Relaxed surfaces of Sc2GaCo3 (P63/mmc)

Miller indices refer to the conventional cell with roughly a = 5.0 Å, c = 7.9 Å. A slab's termination, or an adsorbate's site, needn't be the most stable one. Unless it was free, the lattice is the bulk crystal's, which may come from another functional.

A (10-12) slab (18 Co, 6 Ga and 12 Sc atoms, net moment 13.2 μB), relaxed in RPBE:
36
Lattice="5.0452 0 0 0 11.9095 0 0 0 23.601" pbc="T T F"
Sc 0 3.284 7.743
Co 1.235 0.437 8.211
Co 3.81 0.437 8.211
Sc 2.523 9.819 8.252
Co 0 5.814 8.709
Ga 0 8.216 8.653
Ga 2.523 2.417 8.851
Sc 2.523 6.564 9.239
Co 0 10.665 9.283
Co 1.212 4.156 9.902
Co 3.833 4.156 9.902
Sc 0 1.625 10.286
Sc 2.523 11.763 10.476
Co 1.324 9.064 10.722
Co 3.722 9.064 10.722
Sc 0 6.481 11.131
Co 2.523 2.548 11.498
Ga 2.523 5.04 11.801
Ga 0 10.995 11.801
Co 2.523 7.532 12.103
Sc 0 3.599 12.47
Co 1.324 1.016 12.879
Co 3.722 1.016 12.879
Sc 2.523 10.227 13.125
Sc 0 8.455 13.315
Co 1.212 5.924 13.699
Co 3.833 5.924 13.699
Co 0 11.325 14.318
Sc 2.523 3.516 14.362
Ga 2.523 7.664 14.75
Ga 0 1.864 14.948
Co 0 4.267 14.892
Sc 2.523 0.261 15.349
Co 1.235 9.643 15.39
Co 3.81 9.643 15.39
Sc 0 6.796 15.858

A (10-12) slab with N added as an adsorbate (18 Co, 6 Ga, 1 N and 12 Sc atoms, net moment 10.8 μB), relaxed in RPBE with the first 21 atoms held:
37
Lattice="5.0452 0 0 0 11.9095 0 0 0 23.601" pbc="T T F"
Sc 0 3.284 6.493
Co 1.235 0.437 6.961
Co 3.81 0.437 6.961
Sc 2.523 9.819 7.002
Ga 0 8.216 7.403
Co 0 5.814 7.459
Ga 2.523 2.417 7.601
Sc 2.523 6.564 7.989
Co 0 10.665 8.033
Co 1.212 4.156 8.652
Co 3.833 4.156 8.652
Sc 0 1.625 9.036
Sc 2.523 11.763 9.226
Co 1.324 9.064 9.472
Co 3.722 9.064 9.472
Sc 0 6.481 9.881
Co 2.523 2.548 10.248
Ga 2.523 5.04 10.551
Ga 0 10.995 10.551
Co 2.523 7.532 10.853
Sc 0 3.599 11.22
Co 1.337 0.994 11.628
Co 3.71 0.996 11.629
Sc 2.523 10.226 11.897
Sc 0 8.456 12.054
Co 1.217 5.897 12.475
Co 3.829 5.897 12.476
Sc 2.524 3.434 13.087
Co 0 11.319 13.074
Ga 2.522 7.658 13.47
Ga 0.001 1.87 13.631
Co 0.001 4.279 13.662
Sc 2.523 0.168 14.17
Co 1.278 9.567 14.253
Co 3.765 9.566 14.251
Sc 0.002 6.887 14.618
N 5.043 10.698 14.763

A (10-12) slab with N added as an adsorbate (18 Co, 6 Ga, 1 N and 12 Sc atoms, net moment 13 μB), relaxed in RPBE with the first 21 atoms held:
37
Lattice="5.0452 0 0 0 11.9095 0 0 0 23.601" pbc="T T F"
Sc 0 3.284 6.493
Co 1.235 0.437 6.961
Co 3.81 0.437 6.961
Sc 2.523 9.819 7.002
Ga 0 8.216 7.403
Co 0 5.814 7.459
Ga 2.523 2.417 7.601
Sc 2.523 6.564 7.989
Co 0 10.665 8.033
Co 1.212 4.156 8.652
Co 3.833 4.156 8.652
Sc 0 1.625 9.036
Sc 2.523 11.763 9.226
Co 1.324 9.064 9.472
Co 3.722 9.064 9.472
Sc 0 6.481 9.881
Co 2.523 2.548 10.248
Ga 2.523 5.04 10.551
Ga 0 10.995 10.551
Co 2.523 7.532 10.853
Sc 0 3.599 11.22
Co 1.329 0.991 11.637
Co 3.716 0.991 11.637
Sc 2.523 10.31 11.948
Sc 0 8.474 12
Co 1.235 5.913 12.497
Co 3.81 5.913 12.497
Sc 2.523 3.421 13.056
Co 0 11.233 13.069
Ga 2.523 7.75 13.433
Ga 0 1.841 13.666
Co 0 4.302 13.658
Sc 2.523 0.327 14.322
Co 1.22 9.605 14.336
Co 3.825 9.605 14.336
Sc 0 6.964 14.621
N 2.523 10.42 15.199

A (10-12) slab with N added as an adsorbate (18 Co, 6 Ga, 1 N and 12 Sc atoms, net moment 13 μB), relaxed in RPBE with the first 21 atoms held:
37
Lattice="5.0452 0 0 0 11.9095 0 0 0 23.601" pbc="T T F"
Sc 0 3.284 6.493
Co 1.235 0.437 6.961
Co 3.81 0.437 6.961
Sc 2.523 9.819 7.002
Ga 0 8.216 7.403
Co 0 5.814 7.459
Ga 2.523 2.417 7.601
Sc 2.523 6.564 7.989
Co 0 10.665 8.033
Co 1.212 4.156 8.652
Co 3.833 4.156 8.652
Sc 0 1.625 9.036
Sc 2.523 11.763 9.226
Co 1.324 9.064 9.472
Co 3.722 9.064 9.472
Sc 0 6.481 9.881
Co 2.523 2.548 10.248
Ga 2.523 5.04 10.551
Ga 0 10.995 10.551
Co 2.523 7.532 10.853
Sc 0 3.599 11.22
Co 1.33 0.991 11.639
Co 3.715 0.991 11.639
Sc 2.523 10.247 11.849
Sc 0 8.464 12.081
Co 1.209 5.933 12.474
Co 3.837 5.933 12.474
Sc 2.523 3.467 13.083
Co 0 11.298 13.059
Ga 2.523 7.712 13.47
Co 0 4.271 13.644
Ga 0 1.854 13.671
Sc 2.523 0.208 14.11
Co 1.242 9.612 14.301
Co 3.803 9.612 14.301
Sc 0 6.846 14.792
N 0 8.8 15.275
